Relaxed crystal structures

AlGeTaO6 (P42nm), relaxed in r2SCAN:
{"group": "P4_2nm", "cell": {"a": 4.52, "c": 8.779}, "sites": [["Al", "2a", 0, 0, 0], ["Ta", "2a", 0, 0, 0.3331], ["Ge", "2a", 0, 0, 0.669], ["O", "4c", 0.3016, 0.3016, 0.0075], ["O", "4c", 0.3117, 0.3117, 0.3338], ["O", "4c", 0.2989, 0.2989, 0.6646]]}

Re4Os4Ge13 (C2/c), relaxed in r2SCAN:
{"group": "I2/a", "cell": {"a": 14.925, "b": 5.885, "c": 15.198, "beta": 105.17}, "sites": [["Os", "8f", 0.1419, -0.0019, 0.9691], ["Re", "8f", 0.2642, -0.0019, 0.7279], ["Re", "8f", 0.3904, 0.0001, 0.4634], ["Os", "8f", 0.5153, 0.0013, 0.2162], ["Ge", "4e", 0.25, 0.3578, 0], ["Ge", "8f", 0.3652, 0.1676, 0.8656], ["Ge", "8f", 0.357, 0.2994, 0.6784], ["Ge", "8f", 0.5074, 0.3133, 0.552], ["Ge", "8f", 0.5621, 0.15, 0.377], ["Ge", "8f", 0.6061, 0.3495, 0.2044], ["Ge", "8f", 0.7456, 0.1948, 0.109]]}

GaTi3Ge3TaO16 (Cmmm), relaxed in r2SCAN:
{"group": "Cmmm", "cell": {"a": 12.866, "b": 12.868, "c": 5.868}, "sites": [["Ti", "2a", 0, 0, 0], ["Ti", "2d", 0, 0, 0.5], ["Ge", "2b", 0.5, 0, 0], ["Ge", "2c", 0.5, 0, 0.5], ["Ta", "4e", 0.25, 0.25, 0], ["Ga", "4f", 0.25, 0.25, 0.5], ["Ti", "8o", 0.2524, 0, 0.2569], ["Ge", "8n", 0, 0.2527, 0.2514], ["O", "8o", 0.0981, 0, 0.2497], ["O", "8o", 0.4057, 0, 0.2497], ["O", "16r", 0.1478, 0.2502, 0.2484], ["O", "4i", 0, 0.1575, 0], ["O", "4j", 0, 0.1573, 0.5], ["O", "4i", 0, 0.3493, 0], ["O", "4j", 0, 0.3494, 0.5], ["O", "8p", 0.2516, 0.0966, 0], ["O", "8q", 0.2517, 0.0977, 0.5]]}

Ru8Al4Ge3Si6 (C2/c), relaxed in r2SCAN:
{"group": "I2/a", "cell": {"a": 14.416, "b": 5.721, "c": 14.845, "beta": 105.05}, "sites": [["Ru", "8f", 0.135, 0.0047, 0.9754], ["Ru", "8f", 0.2594, 0.0012, 0.7281], ["Ru", "8f", 0.3944, -0.0011, 0.4592], ["Ru", "8f", 0.5193, -0.0071, 0.2175], ["Ge", "4e", 0.25, 0.352, 0], ["Si", "8f", 0.3565, 0.1684, 0.863], ["Al", "8f", 0.3584, 0.3001, 0.6776], ["Si", "8f", 0.5188, 0.3374, 0.5593], ["Ge", "8f", 0.5449, 0.1449, 0.3807], ["Si", "8f", 0.6101, 0.335, 0.2104], ["Al", "8f", 0.7501, 0.1981, 0.1078]]}

Os8Al4Ge3Si6 (C2/c), relaxed in r2SCAN:
{"group": "I2/a", "cell": {"a": 14.498, "b": 5.768, "c": 14.88, "beta": 104.67}, "sites": [["Os", "8f", 0.1351, 0.006, 0.9748], ["Os", "8f", 0.2591, 0.0009, 0.7289], ["Os", "8f", 0.3942, -0.0025, 0.4585], ["Os", "8f", 0.5202, -0.0063, 0.2176], ["Ge", "4e", 0.25, 0.3544, 0], ["Si", "8f", 0.3574, 0.1675, 0.8635], ["Al", "8f", 0.3578, 0.3022, 0.6784], ["Si", "8f", 0.5197, 0.3399, 0.5596], ["Ge", "8f", 0.547, 0.145, 0.3807], ["Si", "8f", 0.6083, 0.3404, 0.2088], ["Al", "8f", 0.7495, 0.1941, 0.1089]]}

Re4Os4Ge3Si10 (C2/c), relaxed in r2SCAN:
{"group": "I2/a", "cell": {"a": 14.448, "b": 5.768, "c": 14.742, "beta": 104.35}, "sites": [["Os", "8f", 0.1409, -0.0042, 0.9708], ["Re", "8f", 0.2644, -0.0007, 0.7285], ["Re", "8f", 0.393, 0.0009, 0.458], ["Os", "8f", 0.5147, -0.0005, 0.2149], ["Ge", "4e", 0.25, 0.3631, 0], ["Si", "8f", 0.3645, 0.1597, 0.8667], ["Si", "8f", 0.3546, 0.3195, 0.6825], ["Si", "8f", 0.511, 0.3259, 0.5546], ["Ge", "8f", 0.5481, 0.1394, 0.3799], ["Si", "8f", 0.6073, 0.3396, 0.2042], ["Si", "8f", 0.7445, 0.1886, 0.1114]]}

Os8Al4Ge3Si6 (Cc), relaxed in r2SCAN:
{"group": "Ia", "cell": {"a": 14.453, "b": 5.771, "c": 14.91, "beta": 104.43}, "sites": [["Os", "4a", 0.1356, 0.0056, 0.9739], ["Os", "4a", 0.8645, 0.99, 0.026], ["Os", "4a", 0.2608, 0.0056, 0.7278], ["Os", "4a", 0.74, 1.0032, 0.2685], ["Os", "4a", 0.3938, -0.0025, 0.454], ["Os", "4a", 0.6066, -0.0005, 0.5411], ["Os", "4a", 0.52, 0.999, 0.2168], ["Os", "4a", 0.481, 0.0068, 0.7835], ["Ge", "4a", 0.2472, 0.3579, -0.0093], ["Ge", "4a", 0.3584, 0.3012, 0.6767], ["Ge", "4a", 0.5433, 0.1439, 0.3808], ["Al", "4a", 0.6406, 0.7003, 0.3187], ["Al", "4a", 0.4584, 0.8555, 0.6171], ["Al", "4a", 0.7502, 0.2002, 0.1065], ["Al", "4a", 0.2505, 0.8065, 0.8905], ["Si", "4a", 0.3592, 0.1612, 0.8649], ["Si", "4a", 0.6395, 0.8373, 0.1349], ["Si", "4a", 0.5193, 0.3346, 0.5584], ["Si", "4a", 0.4805, 0.6598, 0.4416], ["Si", "4a", 0.6082, 0.3462, 0.2072], ["Si", "4a", 0.3927, 0.6632, 0.7915]]}

Os8Al4Ge3Si6 (Cc), relaxed in PBEsol:
{"group": "Ia", "cell": {"a": 14.424, "b": 5.751, "c": 14.899, "beta": 104.57}, "sites": [["Os", "4a", 0.1356, 0.0039, 0.9739], ["Os", "4a", 0.864, 0.9914, 0.0252], ["Os", "4a", 0.2607, 0.0056, 0.7269], ["Os", "4a", 0.7396, 0.0029, 0.2686], ["Os", "4a", 0.3937, -0.0012, 0.4543], ["Os", "4a", 0.6062, -0.0021, 0.5406], ["Os", "4a", 0.5195, 0.9989, 0.2162], ["Os", "4a", 0.4808, 0.0072, 0.7834], ["Ge", "4a", 0.2476, 0.3584, -0.0078], ["Ge", "4a", 0.3584, 0.299, 0.6753], ["Ge", "4a", 0.5451, 0.1429, 0.3803], ["Al", "4a", 0.6404, 0.7024, 0.32], ["Al", "4a", 0.456, 0.857, 0.6173], ["Al", "4a", 0.7508, 0.2014, 0.1062], ["Al", "4a", 0.2495, 0.8042, 0.8904], ["Si", "4a", 0.3589, 0.1614, 0.8643], ["Si", "4a", 0.6389, 0.8382, 0.1345], ["Si", "4a", 0.5181, 0.3318, 0.5573], ["Si", "4a", 0.4811, 0.6619, 0.4418], ["Si", "4a", 0.6079, 0.3473, 0.2074], ["Si", "4a", 0.3927, 0.6616, 0.7909]]}
